Relaxed structures: Fm-3m GeTe(100) on I4/mmm Ba2SnO4(001)

1 cell of GeTe(100) on 1 of Ba2SnO4(001), with [01-1] along [010]; the film is strained by −1.4% and −1.4% in the plane and +0.2% along its normal. The learned potential PET-MAD placed the film on the substrate, for up to three pairs of terminations. DFT then relaxed up to 6 Å on each side of the interface, with the rest of the substrate held and the rest of the film rigid, and the same atoms of each slab alone.

The interface (6 Ba, 8 Ge, 12 O, 3 Sn and 8 Te atoms), relaxed in r2SCAN+rVV10:
37
Lattice="4.1438 0 0 0 4.1438 0 0 0 56" pbc="T T F"
O 4.139 0.004 7.391
Ba 2.072 2.072 7.488
O 2.069 0.001 9.432
Sn 4.14 0.001 9.43
O 4.142 2.074 9.433
Ba 2.067 2.071 11.375
O 4.143 0.005 11.499
O 2.072 2.072 13.995
Ba 0 0 14.12
O 2.072 0 16.066
O 0 2.072 16.066
Sn 2.072 2.072 16.066
Ba 0 0 18.012
O 2.072 2.072 18.137
O 0.003 4.112 20.634
Ba 2.075 2.048 20.764
O 0.003 2.038 22.702
Sn 0.003 4.117 22.692
O 2.075 4.112 22.715
Ba 2.076 2.111 24.693
O 0.004 4.024 24.772
Ge 0.004 0.576 26.743
Te 2.076 3.336 27.854
Te 0.004 1.544 30.819
Ge 2.076 3.763 30.972
Ge 0.004 1.542 33.776
Te 2.076 3.614 33.776
Te 0.004 1.542 36.754
Ge 2.076 3.614 36.754
Ge 0.004 1.542 39.731
Te 2.076 3.614 39.731
Te 0.004 1.542 42.709
Ge 2.076 3.614 42.709
Te 2.08 3.54 45.714
Ge 0 1.618 45.837
Ge 2.07 3.768 48.492
Te 0.002 1.447 48.69

The strained slab of Fm-3m GeTe(100) alone (8 Ge and 8 Te atoms), relaxed in r2SCAN+rVV10:
16
Lattice="4.1438 0 0 0 4.1438 0 0 0 34.56" pbc="T T F"
Te 2.067 3.498 6.809
Ge 4.14 1.607 7.086
Ge 2.064 3.619 9.654
Te 0.001 1.429 9.832
Ge 0.006 1.458 12.815
Te 2.078 3.53 12.815
Te 0.006 1.458 15.793
Ge 2.078 3.53 15.793
Ge 0.006 1.458 18.771
Te 2.078 3.53 18.771
Te 0.006 1.458 21.748
Ge 2.078 3.53 21.748
Te 2.082 3.456 24.753
Ge 0.002 1.533 24.877
Ge 2.072 3.683 27.531
Te 0.004 1.362 27.73
